Relaxed structures from a DFT study of Cl substituting for Ir at the Σ3 (112)[1-10] symmetric tilt grain boundary in CsCl-type IrAl

They can include metastable forms and reference structures, such as a clean host or a free molecule. Learned potentials proposed many of the starting structures, and made any amorphous part.

A slab (Al80ClIr79), relaxed in r2SCAN with the first 24 atoms held:
160
Lattice="8.4672 5.1851 0 -8.4672 5.1851 0 0 0 36.31" pbc="T T F"
Al -0.002 0.932 17.431
Ir -4.236 3.514 17.407
Ir -0.002 3.514 17.407
Ir 4.231 3.514 17.407
Al -4.236 6.117 17.431
Al -0.002 6.117 17.431
Al 4.231 6.117 17.431
Ir -0.002 8.699 17.407
Ir -2.119 1.817 18.763
Ir 2.114 1.817 18.763
Al -6.353 4.407 18.77
Al -2.119 4.407 18.77
Al 2.114 4.407 18.77
Al 6.348 4.407 18.77
Ir -2.119 7.002 18.763
Ir 2.114 7.002 18.763
Al -0.002 0.924 20.101
Ir -4.236 3.503 20.126
Ir -0.002 3.503 20.126
Ir 4.231 3.503 20.126
Al -4.236 6.109 20.101
Al -0.002 6.109 20.101
Al 4.231 6.109 20.101
Ir -0.002 8.688 20.126
Cl 2.12 2.089 4.58
Al -6.353 5.952 6.438
Al -2.138 5.976 6.504
Al 2.116 5.992 6.465
Al 6.367 5.976 6.504
Ir 2.115 3.459 6.61
Ir 2.113 8.563 6.65
Ir -2.116 3.381 6.661
Ir -2.123 8.565 6.66
Al -4.24 4.308 7.498
Al -0.008 4.307 7.522
Al 4.235 4.309 7.522
Al -0.002 9.493 7.5
Ir 0.014 1.656 7.719
Ir -4.252 6.842 7.72
Ir -0.005 6.847 7.676
Ir 4.236 6.848 7.675
Al -2.121 2.576 8.927
Al 2.112 2.572 8.902
Ir 2.112 5.15 8.941
Al -2.121 7.761 8.926
Al 2.113 7.754 8.917
Ir -6.356 5.169 8.961
Ir -2.122 5.173 8.97
Ir 6.345 5.173 8.97
Al -0.001 0.869 10.087
Al -4.242 6.055 10.087
Al 0 6.057 10.069
Al 4.224 6.058 10.069
Ir -4.238 3.472 10.152
Ir -0.006 3.471 10.161
Ir 4.229 3.472 10.162
Ir -0.007 8.656 10.152
Al -6.355 4.33 11.342
Al 2.112 4.334 11.342
Ir -2.123 1.735 11.374
Ir 2.111 1.738 11.37
Al -2.12 4.33 11.351
Al 6.345 4.33 11.351
Ir -2.121 6.92 11.374
Ir 2.111 6.917 11.362
Ir -0.005 0.027 12.587
Al -4.239 2.617 12.551
Al -0.005 2.618 12.555
Al 4.23 2.618 12.555
Ir -4.239 5.212 12.588
Ir -0.004 5.214 12.587
Ir 4.228 5.214 12.586
Al -0.003 7.802 12.552
Ir -2.121 3.485 13.799
Ir 2.112 3.486 13.796
Al -6.355 6.075 13.8
Al -2.12 6.075 13.803
Al 2.113 6.076 13.8
Al 6.346 6.075 13.802
Ir -2.12 8.671 13.799
Ir 2.113 8.669 13.794
Ir -0.004 1.769 14.999
Al -4.238 4.361 15.019
Al -0.004 4.361 15.017
Al 4.23 4.361 15.017
Ir -4.238 6.954 14.999
Ir -0.003 6.955 14.999
Ir 4.229 6.953 14.999
Al -0.003 9.546 15.018
Ir -6.353 5.23 16.247
Ir -2.12 5.23 16.249
Ir 2.114 5.23 16.247
Ir 6.347 5.23 16.249
Al -2.12 2.632 16.272
Al 2.114 2.632 16.27
Al -2.119 7.817 16.272
Al 2.115 7.817 16.271
Al -2.119 2.625 21.268
Al 2.115 2.624 21.27
Ir -6.352 5.224 21.281
Ir -2.121 5.225 21.278
Ir 2.114 5.225 21.28
Ir 6.348 5.225 21.28
Al -2.12 7.81 21.27
Al 2.114 7.81 21.268
Ir -0.001 1.751 22.532
Al -0.003 4.346 22.511
Al 4.23 4.349 22.513
Al -4.237 4.352 22.523
Ir -4.237 6.94 22.535
Ir -0.006 6.936 22.533
Ir 4.23 6.939 22.529
Al -0.004 9.531 22.511
Ir -2.119 3.479 23.723
Ir 2.116 3.482 23.729
Al -6.349 6.063 23.747
Al -2.126 6.064 23.747
Al 2.113 6.066 23.747
Al 6.347 6.066 23.747
Ir -2.125 8.667 23.729
Ir 2.11 8.663 23.724
Ir -0.008 5.182 24.939
Ir 4.229 5.184 24.948
Ir -0.002 10.367 24.94
Al -4.237 2.599 24.957
Al 0.005 2.591 24.964
Al 4.229 2.599 24.982
Ir -4.238 5.189 24.954
Al -0.011 7.776 24.964
Ir -2.121 1.732 26.163
Ir 2.127 1.73 26.157
Al -6.349 4.323 26.226
Al -2.126 4.323 26.226
Al 2.124 4.322 26.237
Al 6.336 4.321 26.237
Ir -2.137 6.915 26.157
Ir 2.113 6.917 26.162
Ir -4.238 3.441 27.328
Ir 0.001 3.432 27.337
Ir -0.01 8.617 27.337
Al -0.01 0.836 27.368
Ir 4.229 3.39 27.424
Al 0.002 6.022 27.367
Al 4.229 6.042 27.394
Al -4.236 6.056 27.564
Ir -6.339 5.122 28.611
Ir -2.132 5.123 28.611
Ir 2.106 5.077 28.649
Ir 6.355 5.073 28.646
Al 2.135 2.51 28.736
Al -2.144 7.693 28.737
Al -2.101 2.557 28.796
Al 2.096 7.743 28.798
Ir 0.02 1.622 29.636
Ir -0.024 6.807 29.636
Al -4.235 4.311 29.721
Al 4.23 4.473 29.73
Ir 4.232 6.931 29.662
Al -0.015 4.21 29.814
Al 0.009 9.395 29.812

A slab (Al80ClIr79), relaxed in r2SCAN with the first 24 atoms held:
160
Lattice="8.4672 5.1851 0 -8.4672 5.1851 0 0 0 36.31" pbc="T T F"
Al -0.002 0.932 17.431
Ir -4.236 3.514 17.407
Ir -0.002 3.514 17.407
Ir 4.231 3.514 17.407
Al -4.236 6.117 17.431
Al -0.002 6.117 17.431
Al 4.231 6.117 17.431
Ir -0.002 8.699 17.407
Ir -2.119 1.817 18.763
Ir 2.114 1.817 18.763
Al -6.353 4.407 18.77
Al -2.119 4.407 18.77
Al 2.114 4.407 18.77
Al 6.348 4.407 18.77
Ir -2.119 7.002 18.763
Ir 2.114 7.002 18.763
Al -0.002 0.924 20.101
Ir -4.236 3.503 20.126
Ir -0.002 3.503 20.126
Ir 4.231 3.503 20.126
Al -4.236 6.109 20.101
Al -0.002 6.109 20.101
Al 4.231 6.109 20.101
Ir -0.002 8.688 20.126
Al -6.35 5.965 6.5
Al -2.117 5.965 6.5
Al 2.117 5.965 6.5
Al 6.351 5.965 6.5
Ir -2.118 3.369 6.652
Ir 2.115 3.369 6.652
Ir -2.118 8.554 6.652
Ir 2.115 8.554 6.652
Al -4.236 4.298 7.505
Al -0.003 4.298 7.505
Al 4.231 4.298 7.505
Al -0.003 9.483 7.505
Ir 0 1.657 7.676
Ir -4.234 6.842 7.676
Ir 0 6.842 7.676
Ir 4.233 6.842 7.676
Al -2.12 2.574 8.923
Al 2.114 2.574 8.923
Al -2.12 7.76 8.923
Al 2.114 7.759 8.923
Ir -6.354 5.171 8.963
Ir -2.121 5.171 8.963
Ir 2.113 5.171 8.963
Ir 6.346 5.171 8.963
Al -0.004 0.876 10.071
Al -4.237 6.061 10.071
Al -0.004 6.061 10.071
Al 4.23 6.061 10.071
Ir -4.238 3.474 10.155
Ir -0.004 3.474 10.155
Ir 4.229 3.474 10.155
Ir -0.004 8.659 10.155
Al -6.354 4.332 11.349
Al -2.12 4.332 11.349
Al 2.113 4.332 11.349
Al 6.347 4.332 11.349
Ir -2.121 1.737 11.372
Ir 2.112 1.737 11.372
Ir -2.121 6.922 11.372
Ir 2.112 6.922 11.372
Ir -0.004 0.03 12.587
Al -4.237 2.619 12.553
Al -0.004 2.619 12.553
Al 4.23 2.619 12.553
Ir -4.238 5.215 12.587
Ir -0.004 5.215 12.587
Ir 4.229 5.215 12.587
Al -0.004 7.804 12.553
Ir -2.121 3.487 13.798
Ir 2.113 3.486 13.797
Al -6.354 6.076 13.802
Al -2.12 6.077 13.803
Al 2.113 6.076 13.802
Al 6.347 6.077 13.803
Ir -2.121 8.672 13.798
Ir 2.113 8.671 13.797
Ir -0.004 1.77 14.999
Al -4.237 4.362 15.018
Al -0.003 4.363 15.018
Al 4.23 4.362 15.018
Ir -4.237 6.955 14.999
Ir -0.003 6.955 14.999
Ir 4.23 6.955 14.999
Al -0.003 9.548 15.018
Ir -6.353 5.231 16.247
Ir -2.12 5.231 16.248
Ir 2.114 5.23 16.247
Ir 6.348 5.231 16.248
Al -2.12 2.633 16.272
Al 2.114 2.632 16.272
Al -2.119 7.818 16.272
Al 2.115 7.818 16.272
Al -2.12 2.626 21.269
Al 2.115 2.625 21.269
Ir -6.351 5.225 21.28
Ir -2.121 5.226 21.277
Ir 2.115 5.226 21.28
Ir 6.347 5.226 21.279
Al -2.12 7.811 21.269
Al 2.115 7.81 21.269
Ir -0.001 1.753 22.531
Al -0.003 4.348 22.51
Al -4.237 4.353 22.524
Al 4.23 4.354 22.516
Ir -4.237 6.942 22.533
Ir -0.005 6.938 22.531
Ir 4.231 6.944 22.532
Al -0.003 9.533 22.511
Ir -2.119 3.481 23.724
Ir 2.117 3.485 23.726
Al -6.348 6.065 23.746
Al -2.125 6.065 23.745
Al 2.115 6.069 23.747
Al 6.346 6.069 23.747
Ir -2.125 8.671 23.725
Ir 2.112 8.664 23.726
Ir -0.006 5.185 24.934
Ir 8.465 5.185 24.935
Al -4.236 2.608 24.98
Al 0.006 2.593 24.962
Al 4.23 2.605 24.981
Ir -4.237 5.192 24.954
Ir 4.231 5.194 24.953
Al -0.01 7.777 24.962
Ir -2.137 6.917 26.15
Ir -2.119 1.735 26.164
Ir 2.13 1.731 26.151
Al -6.344 4.323 26.228
Al -2.129 4.323 26.227
Al 2.127 4.319 26.228
Al 6.335 4.32 26.226
Ir 2.113 6.918 26.164
Ir 0.003 3.436 27.329
Ir -0.009 8.62 27.329
Al -0.004 0.839 27.361
Ir -4.237 3.448 27.372
Ir 4.231 3.388 27.425
Al -0.003 6.024 27.36
Al 4.231 6.044 27.425
Al -4.236 6.059 27.559
Ir -6.338 5.117 28.607
Ir -2.134 5.117 28.606
Ir 2.099 5.074 28.624
Ir 6.364 5.073 28.62
Al 2.132 2.503 28.728
Al -2.138 7.687 28.728
Al -2.129 2.548 28.774
Al 2.125 7.735 28.776
Ir 0.005 1.628 29.624
Ir -0.007 6.813 29.623
Al 4.232 4.476 29.743
Ir 4.232 6.87 29.75
Al -0.031 4.214 29.807
Al -4.236 4.448 29.806
Al 0.026 9.398 29.805
Cl -4.241 3.353 31.735
